Ba2Mg2P2O (I4/mmm)

Ba2Mg2P2O was derived from Ba2Sr2P2O (I4/mmm; itself a constructed crystal) by replacing Sr by Mg.

Structure relaxed by PBEsol in the program Quantum ESPRESSO. Also run on that structure: the hybrid HSE06 (VASP).

Computing times, on virtual CPUs of a shared Intel Xeon server
Method | k-points | One run
PBEsol (Quantum ESPRESSO) | 5×5×5 | 3.5 min on 1 CPU
r2SCAN (VASP) | 5×5×5 | not given
mBEEF (VASP) | 5×5×5 | not given
PBE0 (VASP) | 3×3×3 | not given
HSE06 (VASP) | 3×3×3 | not given
One run is the wall time to compute the 7-atom cell from scratch, at fixed geometry with those k-points, plus any analysis of its bands, orbitals and charges, which differs between methods.

The formation energy's elemental references include orthorhombic P. A mobility here is the drift mobility that phonons alone allow, with no impurities, defects or alloy disorder; a Hall mobility can be 0.6 to 2 times that. It is from the Boltzmann equation at the PBEsol geometry, with bands fitted to a separate HSE06 run and spin–orbit coupling added. The phonons and couplings are PBEsol's, as the program for them takes no meta-GGA. The phonons are adjusted to match the speeds of sound and zone-centre vibrations of PBEsol (Quantum ESPRESSO), and PBEsol's permittivity is lowered by a rule tuned to measured ones. In tests with r2SCAN the mobility was 0.7 to 1.2 times the highest measured one for the purest crystals (Si, Ge, GaAs and InP). Across 33 crystals this ratio was typically 1.3, as it was with PBEsol, and between 0.8 and 5 in four cases out of five. A change of under about 10% can be numerical. For holes, two kinds of valley lie so close in energy that HSE06's usual error could change the mobility greatly.

Tetragonal, I4/mmm (No. 139), with a = 4.308 Å, c = 16.528 Å
O 2a (0, 0, 0)
P 4e (0, 0, 0.3886)
Mg 4c (0, 1/2, 0)
Ba 4e (0, 0, 0.1637)

At 0 K, PBEsol finds no imaginary vibration at the zone centre, though the machine-learned potential MACE-MPA-0 finds it unstable, with imaginary vibration in a supercell of 28 atoms (down to 79i cm⁻¹).

Band gap (eV): PBEsol gives 0.30, HSE06 gives 1.03
Formation energy (eV/atom): PBEsol gives −1.449
Volume per atom (Å³): PBEsol gives 21.91
Electron mobility at 300 K (mean over directions), in cm²/(V s): PBEsol gives 180

In PBEsol the gap is nearly direct; the valence edge is mainly P p; the conduction edge is mainly Ba d. PBE0 typically makes a semiconductor's gap 0.5 eV too wide. The hybrid PBE0 in the program VASP disagrees on the band gap, giving 1.74 eV. Local-orbital vdW-DF2 in the program SIESTA disagrees on the volume per atom, giving 24.17 Å³.